Relaxed crystal structures

Ta2GaSb3 (P-4m2), relaxed in r2SCAN:
{"group": "P-4m2", "cell": {"a": 3.84, "c": 8.289}, "sites": [["Ta", "2g", 0, 0.5, 0.2553], ["Ga", "1a", 0, 0, 0], ["Sb", "1b", 0.5, 0.5, 0], ["Sb", "2g", 0, 0.5, 0.6122]]}

Lu2Pd3Ga (P-3m1), relaxed in r2SCAN:
{"group": "P-3m1", "cell": {"a": 4.727, "c": 5.628}, "sites": [["Ga", "1a", 0, 0, 0], ["Lu", "2d", "1/3", "2/3", 0.3024], ["Pd", "1b", 0, 0, 0.5], ["Pd", "2d", "1/3", "2/3", 0.8081]]}

Sc3Cu2Ga (P-3m1), relaxed in r2SCAN:
{"group": "P-3m1", "cell": {"a": 4.621, "c": 5.69}, "sites": [["Ga", "1a", 0, 0, 0], ["Cu", "2d", "1/3", "2/3", 0.3156], ["Sc", "1b", 0, 0, 0.5], ["Sc", "2d", "1/3", "2/3", 0.8192]]}
